Relaxed surfaces of WO3 (P21/c)

Miller indices refer to the conventional cell with roughly a = 5.3 Å, b = 5.2 Å, c = 7.7 Å, beta = 91.8°. A slab's termination, or an adsorbate's site, needn't be the most stable one. Unless it was free, the lattice is the bulk crystal's, which may come from another functional.

A (001) slab (48 O and 16 W atoms), relaxed in r2SCAN+rVV10:
64
Lattice="5.2509 0 0 0 10.1743 0 0 0 29.8832" pbc="T T F"
O 1.04 4.155 6.484
O 1.04 9.243 6.484
W 0.998 3.761 8.122
W 0.998 8.848 8.122
O 2.197 2.32 8.168
O 4.737 2.633 8.161
O 2.197 7.407 8.168
O 4.737 7.72 8.161
O 5.077 0.135 8.729
O 2.471 4.917 8.73
O 5.077 5.222 8.729
O 2.471 10.004 8.73
W 3.626 1.265 8.9
W 3.626 6.352 8.9
O 0.938 3.348 10.427
O 0.938 8.435 10.427
O 3.585 1.678 10.575
O 3.585 6.765 10.575
O 2.019 0.131 12.114
W 0.869 3.794 12.105
O 4.585 4.808 12.114
O 2.019 5.218 12.114
W 0.869 8.881 12.105
O 4.585 9.896 12.114
O 5.047 2.262 12.747
O 2.369 2.669 12.749
O 5.047 7.349 12.747
O 2.369 7.756 12.749
W 3.518 1.246 12.763
W 3.518 6.333 12.763
O 0.801 4.206 14.299
O 0.801 9.293 14.299
O 3.449 0.782 14.438
O 3.449 5.869 14.438
O 1.881 2.32 15.987
O 4.454 2.726 15.989
W 0.732 3.743 15.974
O 1.881 7.407 15.987
O 4.454 7.813 15.989
W 0.732 8.83 15.974
O 4.916 0.18 16.622
W 3.381 1.195 16.631
O 2.231 4.858 16.622
O 4.916 5.267 16.622
W 3.381 6.282 16.631
O 2.231 9.945 16.622
O 0.665 3.311 18.161
O 0.665 8.398 18.161
O 3.312 1.641 18.309
O 3.312 6.728 18.309
W 0.624 3.724 19.836
W 0.624 8.811 19.836
O 1.779 0.072 20.006
O 4.424 4.854 20.007
O 1.779 5.159 20.006
O 4.424 9.941 20.007
W 3.252 1.227 20.614
O 4.764 2.355 20.576
O 2.053 2.669 20.569
W 3.252 6.314 20.614
O 4.764 7.442 20.576
O 2.053 7.756 20.569
O 3.21 0.833 22.252
O 3.21 5.92 22.252

A (010) slab (36 O and 12 W atoms), relaxed in r2SCAN+rVV10 with the first 20 atoms held:
48
Lattice="5.2509 0 0 -0.314 7.628 0 0 0 30.1233" pbc="T T F"
O 1.322 0.056 12.068
W 1.249 2.196 12.457
W 1.092 6.01 12.579
O 1.165 3.87 12.968
O 4.975 1.574 13.575
O 2.635 6.052 13.559
O 2.302 1.576 14.021
O -0.038 6.054 14.005
O 3.772 3.758 14.611
W 3.845 1.618 15.001
W 3.688 5.432 15.123
O 3.615 7.572 15.512
O 0.119 2.24 16.118
O 2.145 5.39 16.103
O 4.818 5.388 16.548
O 2.792 2.238 16.564
O 1.322 0.056 17.155
W 1.249 2.196 17.544
W 1.092 6.01 17.666
O 1.165 3.87 18.055
O 1.02 3.795 6.466
W 1.109 3.864 8.144
O 2.522 5.012 8.405
O 5.003 2.434 8.55
O -0.101 5.154 8.702
O 2.305 2.343 8.798
O 3.861 0.027 9.641
W 3.78 1.837 9.775
W 3.654 5.496 9.99
O 3.756 3.776 10.275
O 2.065 5.586 10.937
O 0.129 2.106 11.047
O 4.741 5.792 11.393
O 2.787 1.985 11.466
O 4.898 1.978 18.731
O 2.63 5.799 18.658
O -0.028 5.92 19.077
O 2.222 1.772 19.187
O 3.599 7.59 19.849
W 3.811 1.682 20.134
W 3.623 5.651 20.348
O 3.704 3.841 20.482
O 2.148 6.157 21.325
O 0.056 1.34 21.421
O 4.846 6.248 21.573
O 2.679 1.198 21.718
W 1.266 0.05 21.979
O 0.863 7.609 23.657

A (102) slab (48 O and 16 W atoms), relaxed in r2SCAN+rVV10:
64
Lattice="5.0871 0 0 0 13.2351 0 0 0 26.0743" pbc="T T F"
O 1.629 6.278 6.756
O 0.914 12.896 6.756
O 4.32 3.803 7.794
O 3.311 10.421 7.794
O 2.912 1.412 7.912
O 4.718 8.029 7.912
W 1.466 0.324 8.216
W 1.078 6.942 8.216
O 0.197 1.388 8.913
O 2.347 8.005 8.913
W 3.829 2.745 9.015
W 3.802 9.362 9.015
O 0.752 5.638 9.379
O 1.791 12.256 9.379
O 2.286 3.505 9.615
O 0.258 10.122 9.615
O 4.85 3.445 10.462
O 2.78 10.062 10.462
O 3.279 1.217 10.708
O 4.351 7.834 10.708
W 1.247 4.431 11.028
W 1.297 11.049 11.028
O 2.792 5.619 11.118
O 4.839 12.237 11.118
W 3.836 0.247 12.045
O 0.238 5.606 11.998
W 3.795 6.865 12.045
O 2.306 12.224 11.998
O 1.758 3.364 12.324
O 0.785 9.982 12.324
O 0.181 1.219 12.629
O 2.362 7.836 12.629
O 2.725 1.108 13.445
O 4.906 7.725 13.445
O 3.329 5.58 13.75
O 4.302 12.197 13.75
W 1.292 2.079 14.029
W 1.251 8.697 14.029
O 4.849 3.338 14.077
O 2.781 9.956 14.077
O 2.295 3.325 14.957
W 3.841 4.513 15.046
O 0.248 9.943 14.957
W 3.79 11.131 15.046
O 0.736 1.11 15.366
O 1.808 7.728 15.366
O 0.237 5.499 15.613
O 2.307 12.117 15.613
O 2.802 5.439 16.459
O 4.829 12.057 16.459
O 4.335 3.306 16.695
O 3.296 9.923 16.695
W 1.258 6.199 17.06
W 1.286 12.817 17.06
O 2.741 0.939 17.162
O 4.89 7.556 17.162
W 4.009 2.002 17.858
W 3.621 8.62 17.858
O 0.369 0.915 18.162
O 2.175 7.532 18.162
O 0.768 5.141 18.28
O 1.776 11.759 18.28
O 3.458 2.666 19.318
O 4.173 9.284 19.318

A (102) slab (72 O and 24 W atoms), relaxed in r2SCAN+rVV10 with the first 32 atoms held:
96
Lattice="5.0871 0 0 0 13.2351 0 0 0 32.127" pbc="T T F"
O 2.759 1.133 13.423
O 4.872 7.75 13.423
O 3.365 5.57 13.742
O 4.266 12.187 13.742
W 1.333 2.082 14.039
W 1.211 8.699 14.039
O 4.856 3.299 14.139
O 2.774 9.917 14.139
O 2.313 3.318 14.962
O 0.231 9.936 14.962
W 3.876 4.536 15.062
W 3.754 11.153 15.062
O 0.822 1.048 15.358
O 1.722 7.665 15.358
O 0.215 5.485 15.678
O 2.329 12.102 15.678
O 2.759 5.424 16.449
O 4.872 12.042 16.449
O 4.266 3.243 16.769
O 3.365 9.861 16.769
W 1.333 6.373 17.065
W 1.211 12.99 17.065
O 2.774 0.973 17.165
O 4.856 7.59 17.165
O 0.231 0.992 17.988
O 2.313 7.61 17.988
W 3.754 2.209 18.088
W 3.876 8.827 18.088
O 0.822 5.339 18.385
O 1.722 11.956 18.385
O 2.329 3.158 18.704
O 0.215 9.776 18.704
O 1.634 6.275 6.751
O 0.909 12.893 6.751
O 4.299 3.812 7.792
O 3.331 10.43 7.792
O 2.908 1.409 7.905
O 4.723 8.027 7.905
W 1.46 0.323 8.21
W 1.083 6.941 8.21
O 0.196 1.397 8.899
O 2.347 8.015 8.899
W 3.818 2.746 9.01
W 3.813 9.363 9.01
O 0.758 5.639 9.377
O 1.785 12.257 9.377
O 2.273 3.494 9.621
O 0.271 10.111 9.621
O 4.839 3.45 10.456
O 2.792 10.067 10.456
O 3.302 1.218 10.699
O 4.329 7.835 10.699
W 1.232 4.433 11.03
W 1.312 11.05 11.03
O 2.785 5.607 11.115
O 4.845 12.225 11.115
W 3.86 0.252 12.037
O 0.232 5.618 11.988
W 3.771 6.87 12.037
O 2.312 12.236 11.988
O 1.731 3.368 12.338
O 0.812 9.986 12.338
O 0.207 1.203 12.633
O 2.337 7.82 12.633
O 4.88 3.088 19.494
O 2.75 9.706 19.494
O 3.356 0.923 19.789
O 4.275 7.541 19.789
W 1.227 4.039 20.09
O 2.775 5.29 20.139
W 1.316 10.657 20.09
O 4.855 11.908 20.139
O 0.242 5.302 21.012
O 2.302 11.919 21.012
W 3.775 6.476 21.097
W 3.855 13.094 21.097
O 1.785 3.073 21.428
O 0.758 9.691 21.428
O 0.248 0.842 21.671
O 2.295 7.459 21.671
O 2.814 0.797 22.506
O 4.817 7.415 22.506
O 3.302 5.269 22.75
O 4.329 11.887 22.75
W 1.269 1.545 23.117
W 1.274 8.163 23.117
O 4.891 2.894 23.228
O 2.74 9.511 23.228
W 3.627 3.968 23.917
W 4.004 10.585 23.917
O 2.179 2.882 24.222
O 0.364 9.499 24.222
O 0.788 0.479 24.335
O 1.756 7.097 24.335
O 4.178 4.634 25.376
O 3.453 11.251 25.376
